Relaxed structures from a DFT study of these cases:
- solid Ga2(C4H10N2O2)(iPr)4 (C4H10N2O2 has SMILES CN([O-])CCN(C)[O-]); molecular crystal, 2 formula units per primitive cell
- gaseous Ga2(C4H10N2O2)(iPr)4 (C4H10N2O2 has SMILES CN([O-])CCN(C)[O-]); 2 formula units per primitive cell

They can include metastable forms, forms that only their symmetry keeps from distorting, and reference structures, such as a clean host or a free molecule. Many lattices were held, and may come from another functional.

The crystal (GaC8H19NO), relaxed in rev-vdW-DF2 with the lattice free:
{"group": "P-1", "cell": {"a": 9.354, "b": 9.893, "c": 12.983, "alpha": 104.25, "beta": 108.83, "gamma": 101.55}, "sites": [["C", "2i", 0.0326, 0.7908, 0.5123], ["C", "2i", 0.0383, 0.6439, 0.829], ["C", "2i", 0.0732, 0.474, 0.2871], ["C", "2i", 0.086, 0.8598, 0.22], ["C", "2i", 0.0971, 0.8436, 0.6446], ["C", "2i", 0.136, 0.9, 0.9451], ["C", "2i", 0.1969, 0.0173, 0.2781], ["C", "2i", 0.2236, 0.9938, 0.6961], ["C", "2i", 0.2839, 0.4634, 0.985], ["C", "2i", 0.2907, 0.5445, 0.1046], ["C", "2i", 0.3279, 0.0358, 0.3927], ["C", "2i", 0.3441, 0.5367, 0.6935], ["C", "2i", 0.346, 0.602, 0.4204], ["C", "2i", 0.4251, 0.6899, 0.1626], ["C", "2i", 0.4973, 0.784, 0.8499], ["C", "2i", 0.5, 0.6627, 0.7513], ["Ga", "2i", 0.081, 0.1635, 0.3003], ["Ga", "2i", 0.3107, 0.4042, 0.1931], ["H", "2i", 0.0038, 0.1571, 0.8654], ["H", "2i", 0.0226, 0.8284, 0.2732], ["H", "2i", 0.0294, 0.1364, 0.5227], ["H", "2i", 0.0296, 0.4687, 0.356], ["H", "2i", 0.0393, 0.6062, 0.9025], ["H", "2i", 0.0523, 0.3205, 0.5264], ["H", "2i", 0.0793, 0.5823, 0.2772], ["H", "2i", 0.1036, 0.0008, 0.9676], ["H", "2i", 0.1298, 0.7901, 0.4812], ["H", "2i", 0.1531, 0.7811, 0.2063], ["H", "2i", 0.1541, 0.7643, 0.6737], ["H", "2i", 0.1593, 0.6687, 0.8307], ["H", "2i", 0.1724, 0.8655, 0.0218], ["H", "2i", 0.1751, 0.0773, 0.6676], ["H", "2i", 0.1758, 0.3692, 0.9357], ["H", "2i", 0.1765, 0.5675, 0.0935], ["H", "2i", 0.2341, 0.9193, 0.916], ["H", "2i", 0.2416, 0.5763, 0.659], ["H", "2i", 0.2531, 0.0451, 0.2199], ["H", "2i", 0.2744, 0.0353, 0.7914], ["H", "2i", 0.279, 0.012, 0.4555], ["H", "2i", 0.287, 0.5365, 0.933], ["H", "2i", 0.3029, 0.6275, 0.4904], ["H", "2i", 0.3212, 0.4843, 0.7549], ["H", "2i", 0.3237, 0.9899, 0.6686], ["H", "2i", 0.3413, 0.4506, 0.6198], ["H", "2i", 0.3515, 0.6907, 0.3832], ["H", "2i", 0.386, 0.4214, 0.9916], ["H", "2i", 0.3916, 0.1244, 0.1096], ["H", "2i", 0.3986, 0.9604, 0.38], ["H", "2i", 0.3994, 0.8298, 0.8182], ["H", "2i", 0.4106, 0.148, 0.4333], ["H", "2i", 0.411, 0.7615, 0.1086], ["H", "2i", 0.4312, 0.753, 0.2476], ["H", "2i", 0.458, 0.327, 0.8237], ["H", "2i", 0.4644, 0.5893, 0.4553], ["H", "2i", 0.481, 0.7434, 0.9187], ["H", "2i", 0.482, 0.2895, 0.3138], ["N", "2i", 0.0018, 0.2165, 0.1491], ["N", "2i", 0.2371, 0.4638, 0.329], ["O", "2i", 0.1267, 0.2311, 0.1065], ["O", "2i", 0.2421, 0.3536, 0.3838]]}

A free molecule (16 C, 2 Ga, 38 H, 2 N and 2 O atoms), relaxed in rev-vdW-DF2:
60
pbc="F F F"
H 0.815 -0.553 -3.16
H 0.125 -2.097 -3.71
H 1.882 -1.938 -3.513
H 1.914 -3.973 -1.954
H 0.156 -4.167 -2.096
H 0.904 -4.016 -0.492
H -3.873 -4.037 -0.879
H -2.407 -4.049 0.129
H -2.273 -4.172 -1.635
H -4.436 -2.02 -2.354
H -2.845 -2.113 -3.136
H -3.362 -0.593 -2.377
H 0.956 4.68 3.041
H 0.394 4.494 1.364
H 2.098 4.211 1.765
H 1.626 2.64 4.437
H 2.777 2.128 3.186
H 1.524 0.999 3.74
H 3.391 2.802 -1.979
H 3.134 3.441 -0.343
H 1.793 3.421 -1.507
H 4.268 0.581 -1.045
H 3.289 -0.353 0.118
H 4.052 1.176 0.614
H 0.4 -2.878 1.622
H -1.375 -2.864 1.921
H -0.243 -2.05 3.075
H -2.347 2.622 -1.155
H -0.609 2.925 -1.467
H -1.336 3.463 0.089
H -1.169 0.231 2.752
H -2.462 -0.786 2.048
H -2.911 0.67 0.272
H -2.302 1.838 1.483
H 1.598 -1.651 -1.031
H -3.337 -1.705 -0.118
H -0.258 2.498 2.784
H 1.814 0.898 -1.499
O -0.965 0.474 -1.205
O 0.744 -0.425 1.369
C 0.908 -1.647 -3.075
C 0.946 -3.646 -1.53
C -2.828 -3.678 -0.821
C -3.384 -1.689 -2.27
C 1.066 4.066 2.127
C 1.722 2.056 3.502
C 2.664 2.849 -1.146
C 3.536 0.667 -0.219
C -0.439 -2.294 2.018
C -1.348 2.689 -0.692
C -1.583 -0.167 1.809
C -2.03 0.964 0.869
C 0.794 -2.124 -1.621
C -2.755 -2.152 -0.949
C 0.782 2.587 2.412
C 2.29 1.443 -0.665
N -0.54 -1.052 1.23
N -0.987 1.389 -0.099
Ga -0.886 -1.426 -0.816
Ga 0.928 1.417 0.785

A free molecule (16 C, 2 Ga, 38 H, 2 N and 2 O atoms), relaxed in rev-vdW-DF2:
60
pbc="F F F"
H -1.112 3.141 -0.069
H -0.984 3.838 1.56
H -2.583 3.479 0.878
H -3.11 2.117 2.974
H -1.488 2.332 3.66
H -2.136 0.697 3.41
H 0.746 3.39 3.284
H 2.101 3.435 2.135
H 2.42 3.285 3.876
H 3.788 1.241 3.573
H 3.568 1.251 1.813
H 3.171 -0.207 2.759
H -2.093 -3.441 -2.134
H -1.5 -3.934 -3.734
H -2.243 -2.332 -3.516
H 0.327 -4.001 -1.21
H 1.747 -3.265 -1.998
H 0.763 -4.455 -2.869
H -2.335 1.727 -3.816
H -1.885 0.05 -4.182
H -0.624 1.252 -3.837
H -3.859 1.069 -1.875
H -3.276 -0.043 -0.61
H -3.551 -0.636 -2.261
H 0.473 -1.531 3.329
H -0.294 -2.859 2.366
H -1.226 -1.378 2.754
H 3.041 0.92 -1.941
H 1.453 1.218 -2.719
H 2.244 -0.388 -2.908
H 1.257 -2.743 0.465
H 2.16 -1.828 1.708
H 3.033 -0.286 0.198
H 2.72 -1.617 -0.953
H -2.093 1.025 0.927
H 1.291 1.023 3.881
H 0.244 -2.108 -3.643
H -1.419 1.455 -1.47
O 1.14 1.183 -0.25
O -0.791 -1.43 0.304
C -1.542 3.111 0.945
C -2.082 1.707 2.971
C 1.738 2.965 3.066
C 3.124 0.895 2.758
C -1.582 -3.075 -3.042
C 0.71 -3.603 -2.165
C -1.633 0.916 -3.546
C -3.177 0.221 -1.675
C -0.23 -1.769 2.516
C 2.08 0.462 -2.229
C 1.506 -1.731 0.828
C 2.246 -0.918 -0.247
C -1.493 1.704 1.556
C 1.705 1.433 2.938
C -0.198 -2.497 -2.705
C -1.733 0.574 -2.055
N 0.227 -1.121 1.272
N 1.37 -0.007 -1.025
Ga 0.361 0.975 1.512
Ga -0.484 -0.888 -1.531
